Relaxed structures from a DFT study of the Σ7 (41-50)[0001] symmetric tilt grain boundary in hcp Ru

They can include metastable forms and reference structures, such as a clean host or a free molecule. Learned potentials proposed many of the starting structures, and made any amorphous part.

One form of the boundary (Ru96), relaxed in r2SCAN:
96
Lattice="4.2623 0 0 0 12.3917 0 0 0 25.1077" pbc="T T T"
Ru 2.131 6.896 0.086
Ru 0 2.804 0.307
Ru 2.131 4.337 0.66
Ru 0 0.158 0.81
Ru 0 9.897 1.203
Ru 2.131 1.605 1.353
Ru 0 7.161 1.593
Ru 2.131 11.355 1.819
Ru 2.131 8.642 2.085
Ru 0 4.66 2.174
Ru 0 1.898 2.929
Ru 2.131 6.159 2.877
Ru 2.131 3.571 3.116
Ru 0 11.557 3.375
Ru 0 8.701 3.579
Ru 2.131 0.397 4.083
Ru 2.131 10.186 4.188
Ru 0 3.99 4.669
Ru 0 6.593 4.775
Ru 2.131 2.505 5.278
Ru 2.131 5.361 5.483
Ru 0 9.767 5.742
Ru 2.131 8.094 5.929
Ru 0 12.355 5.981
Ru 2.131 10.856 6.684
Ru 0 2.446 6.772
Ru 0 5.159 7.039
Ru 2.131 0.965 7.265
Ru 0 7.8 7.504
Ru 2.131 3.701 7.655
Ru 2.131 6.354 8.048
Ru 0 10.533 8.198
Ru 2.131 9 8.55
Ru 0 0.7 8.772
Ru 0 3.388 9.166
Ru 2.131 11.635 9.282
Ru 0 6.059 9.609
Ru 2.131 1.899 9.702
Ru 0 8.718 10.13
Ru 2.131 4.572 10.172
Ru 2.131 7.248 10.613
Ru 0 11.34 10.798
Ru 0 1.624 11.239
Ru 2.131 9.87 11.282
Ru 0 4.297 11.709
Ru 2.131 0.137 11.802
Ru 0 6.952 12.13
Ru 2.131 2.808 12.245
Ru 2.131 5.496 12.64
Ru 0 9.588 12.861
Ru 2.131 8.054 13.214
Ru 0 12.234 13.364
Ru 0 2.495 13.757
Ru 2.131 10.787 13.907
Ru 0 5.231 14.147
Ru 2.131 1.037 14.372
Ru 2.131 3.75 14.639
Ru 0 7.732 14.727
Ru 2.131 6.233 15.431
Ru 0 10.493 15.482
Ru 2.131 8.82 15.67
Ru 0 0.834 15.929
Ru 0 3.691 16.133
Ru 2.131 11.994 16.636
Ru 2.131 2.205 16.742
Ru 0 8.401 17.223
Ru 0 5.799 17.329
Ru 2.131 9.887 17.832
Ru 2.131 7.03 18.037
Ru 0 2.624 18.296
Ru 0 0.037 18.534
Ru 2.131 4.297 18.483
Ru 2.131 1.536 19.238
Ru 0 9.946 19.326
Ru 0 7.233 19.593
Ru 2.131 11.427 19.819
Ru 0 4.591 20.058
Ru 2.131 8.691 20.209
Ru 2.131 6.038 20.602
Ru 0 1.858 20.752
Ru 2.131 3.392 21.104
Ru 0 11.692 21.325
Ru 0 9.004 21.72
Ru 2.131 0.756 21.836
Ru 0 6.333 22.163
Ru 2.131 10.493 22.256
Ru 0 3.674 22.683
Ru 2.131 7.82 22.726
Ru 2.131 5.144 23.167
Ru 0 1.052 23.352
Ru 2.131 2.522 23.836
Ru 0 10.768 23.793
Ru 0 8.095 24.263
Ru 2.131 12.255 24.356
Ru 0 5.439 24.684
Ru 2.131 9.584 24.799

One form of the boundary (Ru198), relaxed in r2SCAN:
198
Lattice="8.5247 0 0 4.2623 12.3917 0 0 0 25.9107" pbc="T T T"
Ru 4.262 11.321 0.181
Ru 8.525 11.317 0.19
Ru 2.131 3.05 0.272
Ru 6.394 3.05 0.272
Ru 2.129 0.396 0.732
Ru 6.395 0.396 0.732
Ru 8.525 8.633 0.843
Ru 4.262 8.651 0.847
Ru 6.384 10.145 1.236
Ru 10.665 10.145 1.236
Ru 4.262 5.996 1.366
Ru 8.525 5.987 1.37
Ru 4.262 3.347 1.813
Ru 8.525 3.343 1.848
Ru 6.391 7.464 1.915
Ru 10.658 7.464 1.915
Ru 4.262 0.678 2.259
Ru 8.525 0.692 2.277
Ru 2.134 4.818 2.392
Ru 6.39 4.818 2.392
Ru 8.525 10.417 2.726
Ru 2.128 2.161 2.798
Ru 6.397 2.161 2.798
Ru 4.262 10.464 2.775
Ru 6.386 11.877 3.228
Ru 10.663 11.877 3.228
Ru 4.262 7.769 3.468
Ru 8.525 7.76 3.469
Ru 6.391 9.323 3.802
Ru 10.658 9.323 3.802
Ru 4.262 5.117 3.951
Ru 8.525 5.123 3.954
Ru 4.262 2.462 4.306
Ru 8.525 2.475 4.345
Ru 6.389 6.552 4.494
Ru 10.661 6.552 4.494
Ru 8.525 12.115 4.673
Ru 4.262 12.212 4.844
Ru 2.136 3.937 4.965
Ru 6.388 3.937 4.965
Ru 2.135 1.225 5.204
Ru 6.39 1.225 5.204
Ru 4.262 9.682 5.327
Ru 8.525 9.653 5.312
Ru 6.386 11.168 6.044
Ru 10.664 11.168 6.044
Ru 4.262 6.819 6.11
Ru 8.525 6.803 6.11
Ru 6.389 8.556 6.225
Ru 10.66 8.556 6.225
Ru 4.262 4.046 6.532
Ru 8.525 4.027 6.511
Ru 4.262 1.138 6.649
Ru 2.172 2.585 7.242
Ru 6.353 2.585 7.242
Ru 2.125 5.177 7.384
Ru 6.399 5.177 7.384
Ru 4.262 8.872 7.767
Ru 8.525 8.865 7.772
Ru 4.262 11.569 7.795
Ru 8.525 11.445 7.906
Ru 6.388 7.371 8.299
Ru 10.661 7.371 8.299
Ru 8.525 2.022 8.61
Ru 6.375 10.21 8.572
Ru 10.674 10.21 8.572
Ru 4.262 2.139 8.822
Ru 2.122 0.473 8.95
Ru 6.402 0.473 8.95
Ru 8.525 4.678 9.106
Ru 4.262 4.701 9.152
Ru 2.12 3.222 9.722
Ru 6.405 3.222 9.722
Ru 4.262 7.235 9.807
Ru 8.525 7.214 9.79
Ru 8.525 9.95 10.121
Ru 4.262 9.952 10.12
Ru 2.126 5.767 10.294
Ru 6.399 5.767 10.294
Ru 8.525 0.181 10.521
Ru 4.262 0.172 10.553
Ru 6.395 8.469 10.705
Ru 10.654 8.469 10.705
Ru 8.525 2.884 11.146
Ru 6.389 11.131 11.115
Ru 10.66 11.131 11.115
Ru 4.262 2.93 11.235
Ru 2.129 1.375 11.581
Ru 6.395 1.375 11.581
Ru 4.262 5.501 11.809
Ru 8.525 5.494 11.801
Ru 4.262 8.169 12.224
Ru 8.525 8.153 12.228
Ru 2.118 4.039 12.279
Ru 6.407 4.039 12.279
Ru 4.262 10.822 12.683
Ru 8.525 10.819 12.672
Ru 6.394 6.684 12.78
Ru 10.655 6.684 12.78
Ru 4.262 1.075 13.145
Ru 8.525 1.071 13.136
Ru 6.393 9.341 13.227
Ru 10.656 9.341 13.227
Ru 6.392 11.996 13.688
Ru 10.658 11.996 13.688
Ru 8.525 3.74 13.802
Ru 4.262 3.759 13.798
Ru 2.122 2.246 14.192
Ru 6.403 2.246 14.192
Ru 4.262 6.405 14.325
Ru 8.525 6.396 14.321
Ru 4.262 9.048 14.803
Ru 8.525 9.045 14.769
Ru 2.129 4.927 14.871
Ru 6.396 4.927 14.871
Ru 4.262 11.699 15.232
Ru 8.525 11.713 15.214
Ru 6.397 7.574 15.347
Ru 10.653 7.574 15.347
Ru 8.525 1.928 15.73
Ru 4.262 1.975 15.682
Ru 6.39 10.231 15.754
Ru 10.659 10.231 15.754
Ru 2.124 0.515 16.183
Ru 6.401 0.515 16.183
Ru 4.262 4.631 16.424
Ru 8.525 4.623 16.424
Ru 2.129 3.069 16.758
Ru 6.396 3.069 16.758
Ru 4.262 7.269 16.909
Ru 8.525 7.274 16.907
Ru 4.262 9.917 17.3
Ru 8.525 9.93 17.262
Ru 2.126 5.84 17.45
Ru 6.398 5.84 17.45
Ru 4.262 0.277 17.628
Ru 8.525 0.18 17.799
Ru 6.399 8.455 17.92
Ru 10.651 8.455 17.92
Ru 6.397 11.167 18.159
Ru 10.652 11.167 18.159
Ru 4.262 2.739 18.267
Ru 8.525 2.709 18.283
Ru 2.123 1.224 19
Ru 6.401 1.224 19
Ru 4.262 5.589 19.065
Ru 8.525 5.572 19.066
Ru 2.127 3.836 19.18
Ru 6.398 3.836 19.18
Ru 8.525 8.346 19.487
Ru 4.262 8.365 19.466
Ru 8.525 11.254 19.605
Ru 6.434 9.807 20.197
Ru 10.615 9.807 20.197
Ru 6.388 7.215 20.34
Ru 10.662 7.215 20.34
Ru 8.525 0.822 20.75
Ru 4.262 3.527 20.728
Ru 8.525 3.519 20.722
Ru 4.262 0.946 20.861
Ru 2.126 5.021 21.255
Ru 6.399 5.021 21.255
Ru 2.113 2.182 21.527
Ru 6.412 2.182 21.527
Ru 4.262 10.369 21.566
Ru 8.525 10.253 21.777
Ru 6.385 11.919 21.906
Ru 10.665 11.919 21.906
Ru 4.262 7.714 22.061
Ru 8.525 7.691 22.108
Ru 4.262 5.178 22.745
Ru 6.382 9.17 22.677
Ru 10.667 9.17 22.677
Ru 8.525 5.156 22.763
Ru 4.262 2.442 23.077
Ru 8.525 2.44 23.076
Ru 6.388 6.625 23.25
Ru 10.661 6.625 23.25
Ru 4.262 12.211 23.476
Ru 8.525 12.22 23.508
Ru 2.133 3.923 23.66
Ru 6.392 3.923 23.66
Ru 2.127 1.261 24.07
Ru 6.398 1.261 24.07
Ru 4.262 9.508 24.102
Ru 8.525 9.462 24.191
Ru 6.392 11.016 24.537
Ru 10.658 11.016 24.537
Ru 4.262 6.898 24.756
Ru 8.525 6.891 24.764
Ru 4.262 4.239 25.184
Ru 8.525 4.223 25.18
Ru 6.38 8.353 25.235
Ru 10.669 8.353 25.235
Ru 4.262 1.573 25.627
Ru 8.525 1.57 25.638
Ru 2.132 5.708 25.736
Ru 6.393 5.708 25.736

One form of the boundary (Ru94), relaxed in r2SCAN:
94
Lattice="4.2623 0 0 0 12.3917 0 0 0 24.6639" pbc="T T T"
Ru 0 1.709 0.335
Ru 2.131 5.865 0.398
Ru 0 11.42 0.826
Ru 2.131 3.201 0.88
Ru 2.131 0.506 1.298
Ru 0 8.8 1.474
Ru 2.131 10.286 1.943
Ru 0 6.175 1.953
Ru 0 3.506 2.389
Ru 2.131 7.615 2.539
Ru 0 0.788 2.792
Ru 2.131 5.003 2.937
Ru 2.131 2.242 3.294
Ru 0 10.614 3.382
Ru 2.131 12.079 3.914
Ru 0 7.892 4.142
Ru 0 5.28 4.47
Ru 2.131 9.434 4.464
Ru 0 2.441 4.785
Ru 2.131 6.651 5.248
Ru 2.131 3.96 5.265
Ru 0 0.233 5.555
Ru 0 10.008 5.866
Ru 2.131 11.581 6.504
Ru 0 3.73 6.793
Ru 2.131 1.97 6.92
Ru 0 6.368 6.912
Ru 2.131 4.894 7.65
Ru 0 8.821 7.72
Ru 2.131 7.403 8.107
Ru 0 11.588 8.061
Ru 0 1.78 8.555
Ru 2.131 10.081 8.643
Ru 2.131 0.353 9.077
Ru 0 4.539 9.182
Ru 2.131 3.003 9.556
Ru 0 7.095 9.706
Ru 2.131 5.673 10.194
Ru 0 9.773 10.15
Ru 0 0.053 10.607
Ru 2.131 8.3 10.657
Ru 0 2.719 11.11
Ru 2.131 10.954 11.12
Ru 2.131 1.252 11.62
Ru 0 5.352 11.726
Ru 2.131 3.872 12.219
Ru 0 8.007 12.199
Ru 2.131 6.527 12.73
Ru 0 10.683 12.667
Ru 0 0.972 13.158
Ru 2.131 9.19 13.212
Ru 2.131 11.886 13.63
Ru 0 3.592 13.806
Ru 2.131 2.106 14.275
Ru 0 6.217 14.285
Ru 0 8.886 14.721
Ru 2.131 4.776 14.871
Ru 0 11.604 15.124
Ru 2.131 7.389 15.269
Ru 2.131 10.149 15.626
Ru 0 1.778 15.714
Ru 2.131 0.313 16.246
Ru 0 4.5 16.474
Ru 2.131 2.957 16.796
Ru 0 7.112 16.802
Ru 0 9.951 17.117
Ru 2.131 5.741 17.58
Ru 2.131 8.431 17.597
Ru 0 12.159 17.887
Ru 0 2.384 18.198
Ru 2.131 0.811 18.836
Ru 0 8.662 19.125
Ru 0 6.023 19.244
Ru 2.131 10.422 19.252
Ru 2.131 7.498 19.982
Ru 0 3.571 20.052
Ru 0 0.804 20.393
Ru 2.131 4.989 20.439
Ru 0 10.612 20.887
Ru 2.131 2.311 20.975
Ru 2.131 12.039 21.409
Ru 0 7.852 21.514
Ru 2.131 9.389 21.888
Ru 0 5.296 22.038
Ru 0 2.619 22.482
Ru 2.131 6.719 22.526
Ru 0 12.338 22.939
Ru 2.131 4.092 22.989
Ru 0 9.673 23.442
Ru 2.131 1.438 23.452
Ru 2.131 11.14 23.952
Ru 0 7.039 24.058
Ru 0 4.384 24.531
Ru 2.131 8.52 24.55

One form of the boundary (Ru92), relaxed in r2SCAN:
92
Lattice="4.2623 0 0 0 12.3917 0 0 0 24.2175" pbc="T T T"
Ru 3.197 3.027 0.354
Ru 1.066 11.292 0.367
Ru 3.197 0.364 0.933
Ru 1.066 8.642 0.946
Ru 1.066 5.98 1.444
Ru 3.197 10.116 1.429
Ru 1.066 3.376 1.858
Ru 3.197 7.477 1.895
Ru 1.066 0.655 2.443
Ru 3.197 4.787 2.44
Ru 3.197 2.162 2.873
Ru 1.066 10.435 2.978
Ru 1.066 7.762 3.45
Ru 3.197 11.877 3.505
Ru 1.066 5.039 4.015
Ru 3.197 9.203 3.991
Ru 1.066 2.437 4.263
Ru 3.197 6.563 4.343
Ru 1.066 12.111 5.185
Ru 3.197 3.845 5.3
Ru 3.197 1.247 5.409
Ru 1.066 9.675 5.45
Ru 3.197 6.379 6.52
Ru 1.066 2.342 6.589
Ru 1.066 4.896 6.838
Ru 3.197 9.04 6.859
Ru 3.197 11.729 7.201
Ru 1.066 7.606 7.412
Ru 1.066 10.263 7.908
Ru 3.197 1.998 7.986
Ru 1.066 0.49 8.378
Ru 3.197 4.617 8.438
Ru 3.197 7.317 8.948
Ru 1.066 3.211 9
Ru 1.066 5.83 9.412
Ru 3.197 9.967 9.412
Ru 3.197 0.196 9.886
Ru 1.066 8.499 9.895
Ru 3.197 2.875 10.498
Ru 1.066 11.136 10.465
Ru 1.066 1.378 10.933
Ru 3.197 5.521 10.963
Ru 3.197 8.192 11.444
Ru 1.066 4.049 11.517
Ru 1.066 6.712 11.995
Ru 3.197 10.852 11.999
Ru 3.197 1.099 12.475
Ru 1.066 9.365 12.463
Ru 1.066 12.028 13.042
Ru 3.197 3.75 13.055
Ru 1.066 2.276 13.538
Ru 3.197 6.412 13.553
Ru 1.066 4.915 14.004
Ru 3.197 9.016 13.967
Ru 1.066 7.605 14.549
Ru 3.197 11.737 14.552
Ru 1.066 10.23 14.982
Ru 3.197 1.957 15.087
Ru 1.066 0.515 15.613
Ru 3.197 4.629 15.559
Ru 1.066 3.188 16.099
Ru 3.197 7.353 16.124
Ru 3.197 9.955 16.372
Ru 1.066 5.829 16.452
Ru 3.197 0.281 17.293
Ru 1.066 8.547 17.409
Ru 1.066 11.145 17.518
Ru 3.197 2.717 17.558
Ru 1.066 6.013 18.628
Ru 3.197 10.049 18.697
Ru 3.197 7.496 18.946
Ru 1.066 3.351 18.968
Ru 1.066 0.663 19.31
Ru 3.197 4.786 19.521
Ru 3.197 2.129 20.017
Ru 1.066 10.393 20.095
Ru 1.066 7.774 20.547
Ru 3.197 11.902 20.487
Ru 1.066 5.075 21.057
Ru 3.197 9.181 21.109
Ru 1.066 2.425 21.52
Ru 3.197 6.562 21.521
Ru 3.197 3.892 22.004
Ru 1.066 12.195 21.995
Ru 3.197 1.256 22.574
Ru 1.066 9.517 22.607
Ru 3.197 11.013 23.042
Ru 1.066 6.871 23.072
Ru 1.066 4.2 23.552
Ru 3.197 8.343 23.626
Ru 1.066 1.539 24.108
Ru 3.197 5.68 24.104

The cleaved cell (Ru96, net moment 3.9 μB), relaxed in r2SCAN:
96
Lattice="4.2623 0 0 0 12.3917 0 0 0 38.1077" pbc="T T F"
Ru 0 4.341 6.768
Ru 2.131 2.797 7.227
Ru 0 6.946 7.261
Ru 2.131 5.479 7.674
Ru 0 9.595 7.767
Ru 2.131 8.135 8.184
Ru 4.262 12.236 8.23
Ru 4.262 2.494 8.675
Ru 2.131 10.806 8.698
Ru 2.131 1.06 9.207
Ru 4.262 5.191 9.184
Ru 2.131 3.711 9.672
Ru 4.262 7.846 9.705
Ru 2.131 6.378 10.196
Ru 4.262 10.505 10.21
Ru 4.262 0.743 10.728
Ru 2.131 9.038 10.704
Ru 4.262 3.394 11.219
Ru 2.131 11.668 11.251
Ru 2.131 1.925 11.733
Ru 4.262 6.066 11.738
Ru 2.13 4.581 12.246
Ru 4.262 8.742 12.271
Ru 2.131 7.261 12.732
Ru 4.262 11.375 12.81
Ru 4.262 1.633 13.278
Ru 2.131 9.909 13.337
Ru 2.131 0.16 13.815
Ru 4.262 4.302 13.773
Ru 4.262 6.961 14.244
Ru 2.131 2.82 14.299
Ru 2.131 5.501 14.742
Ru 4.262 9.62 14.903
Ru 2.131 8.088 15.303
Ru 4.262 12.264 15.382
Ru 4.262 2.523 15.821
Ru 2.131 10.818 15.939
Ru 0 5.231 16.248
Ru 2.13 1.062 16.399
Ru 2.13 3.753 16.732
Ru 0 7.777 16.799
Ru 2.13 6.295 17.433
Ru 0 10.493 17.483
Ru 2.131 8.876 17.752
Ru 4.261 0.802 17.954
Ru 4.261 3.648 18.234
Ru 2.13 11.892 18.584
Ru 2.13 2.127 18.802
Ru 0.002 5.83 19.287
Ru 0.001 8.442 19.294
Ru 2.136 9.894 19.962
Ru 2.133 7.037 20.072
Ru 0.001 2.545 20.358
Ru 2.134 4.258 20.509
Ru 0.001 12.339 20.576
Ru 2.133 1.479 21.303
Ru 0.003 9.886 21.444
Ru 0.004 7.181 21.643
Ru 2.133 11.382 21.921
Ru 0.002 4.546 22.115
Ru 2.133 8.629 22.312
Ru 2.134 5.994 22.67
Ru 0.002 1.827 22.813
Ru 2.133 3.361 23.16
Ru 0.002 11.649 23.399
Ru 0.002 8.939 23.83
Ru 2.133 0.717 23.884
Ru 0.002 6.291 24.252
Ru 2.133 10.43 24.35
Ru 0.002 3.651 24.729
Ru 2.134 7.756 24.829
Ru 2.133 5.115 25.262
Ru 0.002 1.007 25.387
Ru 2.133 2.496 25.826
Ru 0.002 10.712 25.869
Ru 0.002 8.05 26.376
Ru 2.133 12.201 26.377
Ru 0.002 5.404 26.835
Ru 2.133 9.521 26.894
Ru 0.002 2.786 27.399
Ru 2.133 6.871 27.37
Ru 0.002 0.123 27.917
Ru 2.133 4.249 27.886
Ru 2.133 1.592 28.398
Ru 0.002 9.842 28.439
Ru 0.002 7.188 28.897
Ru 2.133 11.322 28.928
Ru 0.002 4.549 29.397
Ru 2.133 8.624 29.433
Ru 0.002 1.879 29.917
Ru 2.133 5.976 29.874
Ru 2.133 3.342 30.332
Ru 0.002 11.613 30.436
Ru 2.133 0.689 30.845
Ru 0.002 8.921 30.881
Ru 2.133 10.473 31.34
